Relaxed structures from a DFT study of these cases:
- an O vacancy with added 2 Cl near the interface of amorphous SiO2 on amorphous InGaZnO4 (model 2)
- an O vacancy near the interface of amorphous SiO2 on amorphous InGaZnO4 (model 2)

They can include metastable forms and reference structures, such as a clean host or a free molecule. Learned potentials proposed many of the starting structures, and made any amorphous part.

A periodic cell (Cl2Ga20In20O149Si35Zn20, charge +1, net moment 1 μB), relaxed in r2SCAN:
246
Lattice="11 0 0 0 11 0 0 0 26.7144" pbc="T T T"
O 4.758 3.183 0.038
In 8.401 5.756 0.031
In 0.019 9.072 0.063
O 7.009 1.466 0.231
O 3.572 9.072 0.185
Zn 9.037 1.212 0.252
Zn 10.78 3.547 0.595
O 7.248 3.97 0.565
O 6.725 6.888 0.723
Zn 5.917 0.127 0.947
O 6.869 9.479 0.882
O 9.767 10.603 1.011
Ga 2.578 10.544 1.12
Zn 2.693 7.599 1.26
O 9.783 7.894 1.325
Zn 2.399 2.573 1.734
O 3.997 6.265 1.68
O 4.261 0.097 1.791
O 9.596 2.471 1.802
O 1.466 9.218 1.83
O 1.075 4.115 1.988
O 9.118 5.381 2.059
O 1.666 0.876 2.189
Zn 10.765 6.6 2.3
In 8.532 9.287 2.278
Zn 10.619 0.783 2.435
In 7.948 3.501 2.592
In 5.764 6.688 2.576
O 1.532 6.879 2.943
O 3.512 3.331 3.052
In 2.873 5.281 3.159
O 6.665 2.084 3.397
O 7.507 7.697 3.427
Ga 4.614 10.307 3.454
O 8.984 10.913 3.544
Ga 1.659 8.644 3.643
O 6.817 5.132 3.653
O 3.578 8.805 3.691
O 6.425 10.246 3.721
In 0.096 3.65 3.751
Ga 8.55 6.059 3.803
Zn 4.876 2.436 4.016
Zn 1.967 0.904 4.275
O 0.182 1.69 4.25
Ga 7.397 0.73 4.431
O 9.208 4.15 4.402
O 4.504 6.306 4.403
O 10.118 6.828 4.377
O 3.924 0.655 4.506
O 0.922 10.073 4.626
O 1.59 4.708 5.022
Zn 10.123 0.124 5.138
Zn 6.958 8.731 5.083
Ga 5.815 5.244 5.344
Ga 3.775 7.765 5.421
O 1.859 7.862 5.517
O 4.676 3.693 5.604
O 8.71 1.425 5.66
O 5.09 9.07 5.935
Ga 2.836 3.682 6.032
In 0.319 6.398 6.026
O 8.411 9.628 6.017
O 2.351 1.893 6.149
O 6.763 6.854 6.131
O 6.244 1.014 6.185
In 9.08 3.394 6.421
In 4.384 0.076 6.507
O 7.104 4.367 6.452
Ga 1.126 9.55 6.471
O 0.029 0.076 6.903
O 4.105 6.696 6.985
Zn 6.149 2.788 7.146
O 9.589 5.457 7.098
Zn 7.918 0.497 7.268
Ga 0.897 1.641 7.309
O 2.74 9.919 7.258
Ga 7.805 5.953 7.404
O 10.899 8.401 7.443
O 10.915 3.193 7.469
Zn 5.63 7.831 7.459
Ga 9.085 8.914 7.535
O 2.88 4.118 7.809
O 1.278 6.226 7.956
O 7.996 2.375 8.074
Ga 3.093 5.93 8.273
O 8.195 7.588 8.48
O 4.495 0.626 8.586
Zn 0.047 4.786 8.658
O 8.403 10.249 8.69
Zn 3.464 2.532 8.763
O 1.797 1.485 8.912
O 5.421 3.126 8.892
O 7.181 5.4 9.124
O 5.39 8.724 9.065
Ga 0.657 7.733 9.187
In 3.535 9.737 9.178
O 2.59 7.782 9.623
O 10.059 1.5 9.828
Ga 8.531 2.549 9.817
O 4.116 5.677 9.839
O 10.491 6.398 9.795
Ga 5.668 4.634 9.927
Zn 9.885 10.583 9.959
Ga 8.706 6.027 10.078
In 7.162 8.895 10.088
O 0.423 9.399 10.139
Ga 0.753 2.048 10.281
In 5.187 1.258 10.524
O 9.108 4.181 10.558
O 3.754 2.804 10.723
O 0.981 3.866 10.716
O 7.185 1.963 10.953
Ga 3.631 7.074 11.1
O 3.479 10.668 11.062
O 8.689 9.766 11.34
O 6.057 10.417 11.28
O 7.984 7.157 11.374
Ga 2.689 4.028 11.535
O 6.02 4.642 11.75
O 1.168 1.241 11.839
In 1.521 10.185 11.791
O 5.25 7.681 11.861
Zn 10.387 4.088 11.986
O 2.849 5.787 12.244
O 2.72 8.463 12.37
In 7.499 0.218 12.506
Zn 7.072 3.222 12.591
In 4.55 9.55 12.588
Cl 9.497 1.428 12.782
In 6.615 6.299 12.821
Cl 10.629 6.277 12.847
In 9.203 8.396 12.798
O 5.996 1.704 13.25
O 2.723 3.42 13.276
Zn 1.591 7.239 13.281
O 0.178 9.063 13.344
In 1.216 2.016 13.802
O 10.668 3.541 13.831
O 8.145 4.313 13.776
O 1.81 10.939 13.976
O 8.044 7.173 14.146
O 8.295 9.989 14.068
O 5.328 10.458 14.225
In 3.372 5.037 14.308
O 5.167 6.202 14.46
Si 5.372 1.023 14.608
Si 0.746 9.942 14.633
Si 9.336 3.799 14.777
O 3.918 1.575 15.053
O 2.086 6.511 15.088
O 10.544 10.751 15.325
Si 9.045 10.16 15.501
O 8.766 2.517 15.636
O 3.909 8.259 15.631
O 1.613 2.699 15.683
Si 7.971 7.553 15.736
O 1.363 8.939 15.719
O 6.322 1.471 15.838
Si 5.14 7.226 15.764
O 9.898 4.831 15.923
O 6.46 8.104 15.937
O 9.132 8.633 16.045
Si 3.102 2.446 16.135
Si 2.413 7.79 16.07
O 3.943 3.935 16.198
Si 7.779 1.578 16.517
O 8.332 0.071 16.586
O 8.131 6.394 16.826
O 4.855 6.243 17.012
Si 9.365 5.457 17.314
Si 4.767 4.696 17.44
O 3.099 1.825 17.604
O 6.231 4.103 17.637
O 2.377 7.523 17.637
O 7.657 2.033 18.059
O 10.455 6.283 18.183
O 8.763 4.368 18.327
O 0.69 0.744 18.426
Si 7.421 3.531 18.597
Si 1.988 1.712 18.772
O 3.908 4.539 18.774
O 1.408 3.149 19.233
Si 2.532 7.86 19.212
O 9.846 9.741 19.314
O 2.985 9.378 19.518
Si 10.83 0.018 19.612
Si 10.815 6.535 19.76
O 2.884 1.025 19.934
O 3.656 6.92 19.854
O 1.119 7.476 19.868
O 7.077 3.61 20.153
Si 3.839 5.363 20.18
O 9.908 1.111 20.4
O 0.086 5.091 20.468
O 9.669 7.405 20.523
Si 2.553 10.566 20.543
Si 1.236 3.954 20.633
Si 9.272 8.97 20.67
O 0.955 10.482 20.657
O 2.619 4.718 21.005
O 5.224 5.295 20.955
O 7.681 9.049 21.024
Si 6.436 4.362 21.434
O 0.981 2.83 21.773
Si 9.394 0.578 21.856
O 9.819 9.964 21.893
O 7.774 0.535 21.979
O 3.191 10.504 21.995
O 7.468 5.321 22.186
O 5.808 3.197 22.343
Si 7.23 10.009 22.284
O 5.639 9.89 22.375
O 10.058 1.512 22.99
Si 4.372 10.599 23.066
Si 0.49 2.258 23.195
O 8.808 7.37 23.341
O 9.714 4.992 23.375
O 4.825 1.077 23.516
Si 8.313 5.818 23.471
Si 5.27 2.603 23.711
O 7.837 9.692 23.765
O 1.41 1.209 24.049
O 0.546 3.485 24.235
O 3.934 3.376 24.262
O 1.003 6.018 24.31
Si 8.89 8.615 24.377
O 3.829 9.863 24.385
Si 10.844 4.901 24.494
O 6.439 2.796 24.826
O 10.322 9.135 24.839
O 7.586 5.549 24.86
O 3.284 7.302 24.897
Si 4.032 8.649 25.411
Si 2.082 6.372 25.46
O 5.626 8.369 25.456
Si 1.219 1.27 25.672
Si 3.461 3.529 25.792
O 8.204 8.084 25.788
O 2.733 4.949 26.018
O 10.265 4.923 26.034
O 10.801 1.849 26.201
O 2.392 2.347 26.304
O 1.537 10.812 26.293
Si 6.364 2.909 26.44
Si 6.785 8.238 26.541
O 1.315 7.173 26.638

A periodic cell (Cl2Ga20In20O149Si35Zn20, charge +2), relaxed in r2SCAN:
246
Lattice="11 0 0 0 11 0 0 0 26.7144" pbc="T T T"
O 4.762 3.181 0.047
In 0.044 9.084 0.064
Zn 9.045 1.224 0.243
O 7.021 1.461 0.247
O 3.589 9.064 0.203
Zn 10.783 3.558 0.589
O 7.25 3.962 0.563
O 6.728 6.883 0.723
Zn 5.926 0.118 0.948
O 6.891 9.478 0.882
O 9.793 10.628 1.046
Ga 2.604 10.548 1.125
Zn 2.697 7.612 1.272
O 9.814 7.946 1.359
Zn 2.39 2.571 1.715
O 3.991 6.266 1.673
O 4.276 0.099 1.809
O 9.603 2.479 1.807
O 1.49 9.226 1.84
O 1.08 4.115 1.989
O 9.128 5.403 2.035
O 1.674 0.871 2.215
Zn 10.771 6.604 2.286
In 8.522 9.291 2.3
Zn 10.6 0.79 2.467
In 7.945 3.505 2.587
In 5.765 6.686 2.568
O 1.546 6.893 2.92
O 3.506 3.316 3.039
In 2.873 5.272 3.151
O 6.664 2.093 3.408
O 7.509 7.697 3.424
Ga 4.633 10.305 3.474
O 9.013 10.933 3.537
O 6.823 5.134 3.637
Ga 1.672 8.652 3.658
O 3.594 8.802 3.689
O 6.452 10.256 3.729
In 0.099 3.654 3.753
Ga 8.558 6.063 3.787
Zn 4.867 2.427 4.015
O 0.171 1.673 4.221
Zn 1.972 0.911 4.303
O 9.207 4.151 4.386
O 4.504 6.297 4.391
O 10.139 6.821 4.354
O 3.93 0.645 4.533
Ga 7.396 0.753 4.454
O 0.934 10.08 4.638
O 1.594 4.722 5.003
Zn 6.979 8.722 5.09
Zn 10.091 0.061 5.181
Ga 5.82 5.244 5.332
Ga 3.787 7.756 5.418
O 1.87 7.86 5.511
O 4.67 3.694 5.591
O 8.717 1.425 5.67
O 5.109 9.063 5.927
Ga 2.833 3.699 6.023
In 0.311 6.411 6.034
O 8.491 9.608 5.954
O 2.302 1.92 6.101
O 6.763 6.856 6.112
O 6.254 1.015 6.197
In 9.076 3.409 6.415
O 7.104 4.375 6.439
In 4.42 0.049 6.537
Ga 1.145 9.551 6.482
O 0.044 0.083 6.908
O 4.112 6.686 6.98
Zn 6.151 2.803 7.143
O 9.586 5.472 7.074
Zn 7.927 0.545 7.303
Ga 0.886 1.664 7.306
O 2.757 9.919 7.267
Ga 7.809 5.968 7.397
O 10.911 8.404 7.438
O 10.909 3.212 7.457
Zn 5.637 7.822 7.463
Ga 9.093 8.923 7.521
O 2.867 4.114 7.803
O 1.279 6.223 7.954
O 7.99 2.41 8.078
Ga 3.094 5.934 8.275
O 8.166 7.613 8.442
O 4.494 0.641 8.611
Zn 0.053 4.786 8.673
O 8.412 10.26 8.664
Zn 3.489 2.54 8.768
O 1.812 1.518 8.895
O 5.386 3.166 8.854
O 5.39 8.749 9.046
O 7.184 5.406 9.113
Ga 0.657 7.738 9.191
In 3.529 9.738 9.201
O 2.588 7.779 9.62
O 10.064 1.502 9.798
Ga 8.526 2.544 9.825
O 4.108 5.677 9.84
O 10.469 6.408 9.769
Ga 5.667 4.646 9.922
Zn 9.885 10.584 9.958
Ga 8.699 6.008 10.096
In 7.158 8.886 10.086
O 0.436 9.413 10.125
Ga 0.754 2.05 10.275
In 5.152 1.235 10.602
O 9.112 4.174 10.557
O 3.753 2.813 10.72
O 0.977 3.871 10.698
O 7.168 1.953 10.935
Ga 3.616 7.067 11.111
O 3.479 10.669 11.086
O 8.692 9.758 11.322
O 6.053 10.386 11.293
O 7.971 7.154 11.366
Ga 2.679 4.034 11.535
O 6.032 4.637 11.735
O 1.162 1.242 11.831
In 1.512 10.183 11.806
O 5.241 7.667 11.857
Zn 10.383 4.079 11.991
O 2.837 5.782 12.25
O 2.711 8.457 12.369
In 7.493 0.203 12.504
Zn 7.061 3.208 12.592
In 4.547 9.524 12.615
Cl 9.481 1.432 12.757
In 6.605 6.287 12.829
Cl 10.63 6.278 12.811
In 9.194 8.388 12.795
O 5.931 1.694 13.188
O 2.726 3.406 13.265
Zn 1.583 7.239 13.3
O 0.169 9.062 13.339
In 1.215 2.013 13.807
O 10.67 3.534 13.826
O 8.144 4.296 13.769
O 1.793 10.938 13.975
O 8.043 7.159 14.14
O 8.292 9.98 14.052
O 5.337 10.459 14.227
In 3.35 5.02 14.328
O 5.15 6.187 14.454
Si 5.355 1.031 14.584
Si 0.729 9.939 14.635
Si 9.339 3.798 14.777
O 3.904 1.563 15.057
O 2.071 6.503 15.094
O 10.526 10.749 15.322
Si 9.027 10.154 15.495
O 8.793 2.509 15.635
O 3.897 8.253 15.61
O 1.618 2.724 15.675
Si 7.962 7.542 15.733
O 1.351 8.932 15.712
O 6.337 1.519 15.769
Si 5.126 7.217 15.756
O 9.896 4.841 15.911
O 6.449 8.091 15.92
O 9.118 8.629 16.036
Si 3.098 2.441 16.144
Si 2.405 7.787 16.073
O 3.945 3.924 16.204
Si 7.775 1.585 16.497
O 8.295 0.066 16.564
O 8.124 6.387 16.826
O 4.832 6.242 17.006
Si 9.364 5.454 17.312
Si 4.766 4.697 17.444
O 3.08 1.809 17.606
O 6.237 4.119 17.626
O 2.375 7.533 17.638
O 7.633 2.031 18.038
O 10.447 6.282 18.185
O 8.769 4.351 18.313
O 0.679 0.739 18.439
Si 7.418 3.53 18.585
Si 1.979 1.704 18.785
O 3.914 4.531 18.78
O 1.405 3.145 19.238
Si 2.529 7.858 19.217
O 9.834 9.739 19.33
O 2.979 9.375 19.527
Si 10.821 0.015 19.627
Si 10.809 6.532 19.763
O 2.876 1.019 19.947
O 3.654 6.916 19.851
O 1.115 7.471 19.869
O 7.07 3.609 20.14
Si 3.838 5.361 20.184
O 9.9 1.105 20.42
O 0.08 5.088 20.471
O 9.666 7.4 20.532
Si 1.233 3.954 20.635
Si 2.545 10.56 20.554
Si 9.266 8.963 20.684
O 0.947 10.478 20.671
O 2.616 4.717 21.008
O 5.22 5.295 20.964
O 7.676 9.041 21.045
Si 6.444 4.37 21.423
O 0.978 2.832 21.779
Si 9.391 0.57 21.875
O 9.813 9.955 21.913
O 7.772 0.528 22.011
O 3.181 10.488 22.009
O 7.489 5.337 22.152
Si 7.226 10.001 22.302
O 5.839 3.211 22.356
O 5.635 9.884 22.399
O 10.062 1.504 23.01
Si 4.365 10.602 23.072
Si 0.492 2.255 23.198
O 9.721 4.979 23.371
Si 8.325 5.814 23.447
O 8.844 7.363 23.353
O 4.809 1.089 23.501
Si 5.276 2.606 23.706
O 7.828 9.672 23.786
O 1.417 1.208 24.057
O 0.554 3.48 24.248
O 3.947 3.388 24.268
O 1.006 6.021 24.319
Si 8.898 8.611 24.384
O 3.835 9.882 24.412
Si 10.85 4.898 24.489
O 6.44 2.772 24.834
O 7.572 5.538 24.826
O 3.29 7.308 24.91
O 10.318 9.163 24.86
Si 4.044 8.653 25.415
Si 2.086 6.375 25.465
O 5.638 8.374 25.464
Si 1.227 1.275 25.674
Si 3.47 3.536 25.794
O 8.224 8.057 25.799
O 10.262 4.926 26.029
O 2.735 4.952 26.029
O 10.811 1.849 26.216
O 2.398 2.351 26.315
O 1.549 10.819 26.312
Si 6.364 2.896 26.442
Si 6.8 8.233 26.542
O 1.32 7.181 26.646
In 8.381 5.731 26.706

A periodic cell (Cl2Ga20In20O149Si35Zn20, charge +2), relaxed in r2SCAN:
246
Lattice="11 0 0 0 11 0 0 0 26.7144" pbc="T T T"
O 4.71 3.183 0.034
O 3.455 9.079 0.032
In 8.408 5.859 0.097
Zn 9.006 1.179 0.232
O 6.98 1.506 0.206
Zn 10.73 3.53 0.611
O 7.197 4.016 0.588
O 6.633 6.933 0.704
Zn 5.855 0.178 0.874
O 6.76 9.498 0.871
O 9.73 10.537 0.944
Ga 2.523 10.503 1.062
Zn 2.678 7.572 1.185
O 9.711 7.781 1.211
O 4.219 0.021 1.746
Zn 2.365 2.532 1.744
O 3.948 6.259 1.718
O 9.569 2.417 1.822
O 1.465 9.148 1.807
O 1.039 4.069 2.02
O 1.621 0.824 2.149
O 9.091 5.352 2.089
In 8.482 9.227 2.184
Zn 10.732 6.595 2.307
Zn 10.582 0.702 2.41
In 7.914 3.479 2.564
In 5.73 6.669 2.588
O 1.487 6.828 2.982
O 3.489 3.291 3.061
In 2.833 5.237 3.176
O 6.641 2.04 3.367
O 7.483 7.665 3.417
Ga 4.6 10.263 3.41
O 8.991 10.794 3.492
Ga 1.704 8.59 3.618
O 6.786 5.104 3.679
O 3.607 8.741 3.709
In 0.07 3.56 3.775
Ga 8.523 6.025 3.815
O 6.395 10.205 3.764
Zn 4.863 2.397 4.031
Zn 1.962 0.817 4.215
Ga 7.447 0.67 4.314
O 0.197 1.606 4.277
O 9.175 4.1 4.392
O 10.083 6.806 4.395
O 3.902 0.613 4.46
O 4.478 6.248 4.468
O 0.982 9.993 4.627
Zn 10.115 0.058 5.133
O 1.577 4.636 5.079
Zn 6.942 8.698 5.088
Ga 5.791 5.176 5.362
Ga 3.792 7.702 5.484
O 8.64 1.335 5.604
O 4.654 3.639 5.635
O 1.894 7.777 5.571
In 0.337 6.347 5.996
O 5.076 9.011 5.991
O 8.393 9.572 6.049
Ga 2.828 3.605 6.089
O 6.759 6.826 6.17
O 6.168 1.025 6.292
O 2.436 1.786 6.255
In 8.989 3.263 6.345
In 4.341 0.069 6.474
O 7.063 4.32 6.508
Ga 1.173 9.481 6.456
O 0.025 10.949 6.937
O 9.599 5.393 7.041
O 4.088 6.649 7.142
Zn 7.85 0.446 7.23
Ga 0.911 1.51 7.315
Zn 6.119 2.751 7.271
O 10.893 3.03 7.254
O 2.759 9.879 7.293
Ga 7.832 5.904 7.364
O 10.966 8.306 7.433
Zn 5.644 7.798 7.512
Ga 9.186 8.912 7.514
O 2.902 4.038 7.883
O 8.052 2.348 8.115
O 1.156 6.072 8.12
Zn 10.885 4.574 8.394
Ga 3.03 5.837 8.374
O 8.407 7.544 8.514
O 4.503 0.602 8.607
O 8.514 10.251 8.688
Zn 3.432 2.373 8.787
O 1.722 1.453 8.979
O 5.41 3.087 9.099
O 7.207 5.512 9.112
O 5.553 8.798 9.079
Ga 0.749 7.748 9.173
In 3.627 9.68 9.164
O 2.692 7.631 9.604
Ga 8.677 2.715 9.789
Zn 10.088 10.687 9.791
Ga 5.841 4.661 9.948
O 0.644 9.514 9.938
O 10.123 1.607 10.042
O 9.558 4.436 9.999
Ga 8.778 6.298 9.979
O 4.041 5.385 10.09
In 7.31 9.074 10.124
O 10.602 6.835 10.313
In 5.451 1.267 10.38
Ga 0.843 2.111 10.42
O 1.411 3.838 10.842
O 7.405 2.061 11.006
O 3.66 2.309 11.06
O 3.557 10.545 11.069
Zn 0.11 5.165 11.204
Ga 3.554 7.059 11.23
Ga 3.232 4.158 11.381
O 8.051 7.355 11.389
O 8.972 10.007 11.36
O 6.275 10.54 11.383
O 6.407 4.753 11.68
In 1.585 10.073 11.715
O 5.259 7.627 11.768
O 1.106 1.131 11.945
O 2.651 5.782 12.318
In 7.889 0.568 12.409
O 2.743 8.389 12.393
In 4.68 9.501 12.517
In 9.308 8.537 12.789
In 6.667 6.418 12.903
O 4.178 3.74 13.039
In 2.741 1.819 13.069
Cl 10.182 2.338 13.132
Zn 6.18 3.441 13.073
Cl 10.603 6.033 13.265
O 8.995 3.507 13.437
Zn 1.507 7.3 13.407
O 0.308 9.104 13.366
O 6.342 1.595 13.608
O 2.193 10.835 13.86
O 8.528 10.392 14.022
O 8.109 7.439 14.141
In 3.426 5.197 14.295
O 5.233 10.317 14.259
O 7.15 4.724 14.383
O 5.09 6.612 14.412
O 2.135 3.231 14.633
Si 0.993 10.064 14.594
Si 5.492 0.793 14.77
O 4.043 1.602 14.952
Si 8.457 3.965 14.957
O 2.179 6.644 15.169
O 10.81 10.957 15.211
Si 9.298 10.424 15.459
O 8.066 2.641 15.763
Si 3.111 2.681 15.798
Si 5.215 7.412 15.842
Si 8.07 7.795 15.751
O 1.453 9.066 15.763
O 9.578 4.734 15.863
O 9.262 8.871 15.943
O 6.551 8.288 16.003
O 3.972 8.423 15.97
O 6.162 0.925 16.231
O 4.062 3.998 16.162
Si 2.464 7.897 16.199
O 8.661 0.278 16.642
Si 7.595 1.464 16.758
O 8.271 6.633 16.836
O 5.068 6.27 16.987
O 2.406 2.046 17.056
Si 9.304 5.481 17.309
Si 4.782 4.766 17.457
O 2.291 7.518 17.732
O 6.125 4.016 17.848
O 10.497 6.165 18.163
O 0.413 0.784 18.268
O 7.568 1.965 18.28
O 8.639 4.41 18.299
Si 1.71 1.764 18.491
O 3.723 4.686 18.646
Si 7.386 3.506 18.737
O 1.229 3.149 19.16
Si 2.459 7.864 19.307
O 9.799 9.715 19.27
O 2.83 1.016 19.395
Si 10.702 0.053 19.542
O 2.936 9.377 19.572
Si 10.761 6.496 19.761
O 1.031 7.476 19.933
O 3.571 6.928 19.979
Si 3.746 5.343 20.143
O 9.768 1.114 20.346
O 7.206 3.615 20.311
O 9.565 7.368 20.438
Si 2.53 10.735 20.359
O 0.014 5.068 20.505
O 0.932 10.681 20.543
Si 1.146 3.902 20.602
Si 9.206 8.945 20.619
O 5.173 5.163 20.808
O 2.557 4.624 20.946
O 7.616 9.038 20.963
Si 6.357 4.325 21.49
O 0.922 2.756 21.721
Si 9.31 0.557 21.81
O 9.777 9.95 21.821
O 3.231 10.939 21.782
O 7.692 0.521 21.919
O 5.539 9.904 22.248
Si 7.134 10.001 22.209
O 5.685 3.131 22.329
O 7.24 5.346 22.335
O 9.99 1.469 22.95
Si 4.3 10.652 22.954
Si 0.418 2.218 23.158
O 8.702 7.369 23.332
O 9.572 4.977 23.404
Si 8.194 5.833 23.543
O 4.857 1.003 23.652
Si 5.221 2.568 23.74
O 7.741 9.697 23.688
O 1.345 1.196 24.034
O 3.65 9.745 24.118
O 0.441 3.463 24.173
O 3.862 3.317 24.261
O 0.91 5.979 24.285
Si 8.789 8.638 24.339
Si 10.741 4.869 24.486
O 6.4 2.874 24.82
O 3.224 7.238 24.826
O 10.24 9.131 24.774
O 7.529 5.618 24.97
Si 3.924 8.64 25.262
Si 2.014 6.331 25.41
O 5.531 8.432 25.383
Si 1.151 1.258 25.656
Si 3.402 3.499 25.79
O 8.099 8.178 25.767
O 2.664 4.918 25.997
O 10.211 4.893 26.042
O 10.743 1.851 26.189
O 2.338 2.315 26.305
O 1.449 10.789 26.262
Si 6.331 2.962 26.438
Si 6.665 8.274 26.5
O 1.274 7.151 26.596
In 10.972 9.027 26.696

A periodic cell (Cl2Ga20In20O149Si35Zn20, charge +2), relaxed in r2SCAN:
246
Lattice="11 0 0 0 11 0 0 0 26.7144" pbc="T T T"
O 4.7 3.205 0.042
O 3.448 9.08 0.028
In 8.406 5.879 0.106
Zn 9.001 1.201 0.24
O 6.977 1.529 0.209
Zn 10.733 3.551 0.607
O 7.191 4.034 0.594
O 6.627 6.948 0.71
Zn 5.851 0.193 0.854
O 6.747 9.511 0.864
O 9.721 10.557 0.948
Ga 2.523 10.508 1.06
Zn 2.668 7.574 1.174
O 9.7 7.805 1.215
O 4.22 0.031 1.733
Zn 2.366 2.537 1.745
O 3.945 6.267 1.713
O 9.579 2.44 1.831
O 1.465 9.155 1.806
O 1.051 4.082 2.01
O 1.625 0.829 2.149
O 9.101 5.369 2.09
In 8.466 9.255 2.188
Zn 10.731 6.63 2.31
Zn 10.584 0.715 2.412
In 7.918 3.496 2.566
In 5.725 6.685 2.589
O 1.487 6.842 2.984
O 3.477 3.294 3.079
In 2.829 5.245 3.165
O 6.654 2.056 3.37
O 7.484 7.679 3.415
Ga 4.618 10.271 3.392
O 8.991 10.818 3.498
Ga 1.721 8.604 3.614
O 6.794 5.12 3.673
O 3.627 8.747 3.7
In 0.068 3.571 3.757
Ga 8.531 6.045 3.813
O 6.412 10.216 3.754
Zn 4.874 2.406 4.014
Zn 1.978 0.836 4.21
Ga 7.445 0.691 4.34
O 0.206 1.622 4.274
O 3.926 0.618 4.447
O 9.187 4.127 4.395
O 10.084 6.836 4.399
O 4.488 6.255 4.463
O 1.005 10.009 4.622
Zn 10.126 0.068 5.122
O 1.585 4.655 5.066
Zn 6.965 8.715 5.086
Ga 5.811 5.193 5.355
Ga 3.812 7.713 5.477
O 8.668 1.365 5.608
O 4.684 3.645 5.631
O 1.915 7.794 5.568
In 0.356 6.365 5.985
O 5.098 9.021 5.989
O 8.415 9.595 6.045
Ga 2.847 3.618 6.056
O 2.444 1.803 6.204
O 6.776 6.848 6.164
O 6.206 1.026 6.252
In 9.016 3.288 6.35
Ga 1.198 9.5 6.449
In 4.373 0.071 6.454
O 7.093 4.344 6.497
O 0.037 10.964 6.921
O 9.629 5.416 7.042
O 4.111 6.664 7.131
Zn 7.887 0.479 7.231
Zn 6.137 2.765 7.216
Ga 0.93 1.526 7.271
O 10.913 3.049 7.26
Ga 7.864 5.935 7.348
O 2.783 9.904 7.284
O 0 8.335 7.441
Zn 5.661 7.815 7.517
Ga 9.225 8.951 7.509
O 2.912 4.044 7.851
O 8.07 2.366 8.132
O 1.179 6.101 8.116
Ga 3.042 5.843 8.347
Zn 10.926 4.598 8.391
O 8.443 7.581 8.502
O 4.553 0.614 8.58
O 8.544 10.287 8.682
Zn 3.465 2.389 8.761
O 1.758 1.445 8.923
O 5.456 3.115 9.039
O 7.24 5.553 9.093
O 5.572 8.806 9.093
Ga 0.784 7.786 9.181
In 3.648 9.712 9.159
O 2.715 7.684 9.603
Ga 8.703 2.755 9.8
Zn 10.106 10.739 9.799
Ga 5.844 4.704 9.87
O 10.161 1.659 10.039
O 9.577 4.477 9.994
O 4.047 5.426 10.029
Ga 8.821 6.342 9.956
O 0.649 9.555 9.957
In 7.336 9.121 10.115
In 5.503 1.315 10.341
Ga 0.9 2.167 10.337
O 10.639 6.872 10.325
O 1.454 3.898 10.746
O 3.701 2.351 10.945
O 7.437 2.149 11.076
O 3.569 10.57 11.069
Zn 0.133 5.18 11.195
Ga 3.592 7.078 11.219
Ga 3.279 4.17 11.33
O 8.088 7.385 11.372
O 8.971 10.067 11.352
O 6.294 10.596 11.367
O 6.289 4.791 11.626
In 1.607 10.1 11.723
O 5.289 7.634 11.807
O 1.206 1.228 11.877
O 2.734 5.765 12.309
O 2.748 8.384 12.383
In 7.891 0.614 12.46
In 4.703 9.516 12.494
In 9.328 8.595 12.765
In 6.761 6.396 12.869
Zn 6.26 3.393 12.951
O 4.192 3.645 13.011
In 2.808 1.851 13.064
Cl 10.44 2.126 13.132
Cl 10.632 5.918 13.283
Zn 1.525 7.255 13.384
O 0.32 9.069 13.367
O 6.295 1.573 13.638
O 2.162 10.846 13.809
O 7.587 4.599 13.97
O 8.575 10.401 14.006
O 9.081 2.422 14.133
O 8.166 7.498 14.121
In 3.47 5.131 14.28
O 5.21 10.285 14.263
O 5.241 6.405 14.455
O 2.167 3.254 14.648
Si 1.012 10.034 14.588
Si 5.462 0.753 14.8
O 4.013 1.56 14.992
Si 8.515 3.754 14.982
O 2.206 6.581 15.143
O 10.852 10.913 15.256
Si 9.299 10.51 15.465
Si 8.12 7.811 15.737
O 1.539 9.03 15.722
Si 3.104 2.668 15.827
Si 5.287 7.287 15.846
O 9.641 4.5 15.906
O 4.04 8.297 15.879
O 7.538 2.93 15.972
O 6.585 8.209 16.021
O 9.179 8.991 16.043
O 4.088 3.954 16.204
Si 2.522 7.837 16.161
O 6.12 0.8 16.275
O 8.704 0.564 16.497
O 8.401 6.559 16.688
Si 7.465 1.535 16.799
O 5.141 6.199 17.037
O 2.362 2.047 17.067
Si 9.323 5.37 17.277
Si 4.737 4.728 17.531
O 2.374 7.502 17.707
O 5.979 3.933 18.093
O 10.497 6.06 18.155
O 0.386 0.78 18.277
O 8.54 4.41 18.293
O 7.508 1.92 18.36
Si 1.677 1.762 18.505
O 3.589 4.754 18.638
Si 7.348 3.47 18.821
O 1.202 3.146 19.181
Si 2.461 7.856 19.29
O 9.763 9.718 19.265
O 2.803 1.013 19.401
Si 10.682 0.042 19.549
O 2.927 9.373 19.553
Si 10.748 6.47 19.736
O 1.004 7.477 19.85
O 3.532 6.934 20.049
Si 3.709 5.343 20.161
O 9.764 1.109 20.361
O 7.283 3.608 20.407
O 9.551 7.355 20.402
Si 2.513 10.721 20.353
O 0.018 5.075 20.534
O 0.916 10.649 20.538
Si 1.135 3.895 20.625
Si 9.186 8.929 20.609
O 5.172 5.122 20.741
O 2.553 4.597 20.988
O 7.598 9.017 20.965
Si 6.344 4.334 21.505
O 0.897 2.74 21.731
Si 9.297 0.541 21.816
O 9.759 9.931 21.816
O 3.213 10.926 21.778
O 7.678 0.508 21.91
O 5.523 9.9 22.245
Si 7.118 9.991 22.204
O 5.648 3.151 22.338
O 7.168 5.391 22.368
O 9.974 1.442 22.967
Si 4.285 10.652 22.95
Si 0.393 2.209 23.168
O 8.699 7.375 23.341
O 9.53 4.976 23.407
O 4.841 1.006 23.645
Si 8.162 5.85 23.556
Si 5.198 2.572 23.745
O 7.723 9.698 23.687
O 1.336 1.204 24.046
O 3.639 9.748 24.118
O 0.403 3.463 24.171
O 3.839 3.316 24.271
O 0.885 5.98 24.279
Si 8.78 8.649 24.34
Si 10.71 4.873 24.478
O 6.379 2.882 24.823
O 3.203 7.241 24.822
O 10.228 9.152 24.774
O 7.51 5.64 24.989
Si 3.912 8.639 25.258
Si 1.989 6.336 25.404
O 5.519 8.426 25.38
Si 1.144 1.266 25.666
Si 3.388 3.511 25.798
O 8.092 8.193 25.77
O 2.641 4.926 25.997
O 10.193 4.902 26.039
O 10.739 1.863 26.198
O 2.331 2.321 26.316
O 1.44 10.795 26.267
Si 6.322 2.983 26.441
Si 6.655 8.283 26.497
O 1.254 7.16 26.591
In 10.959 9.045 26.696
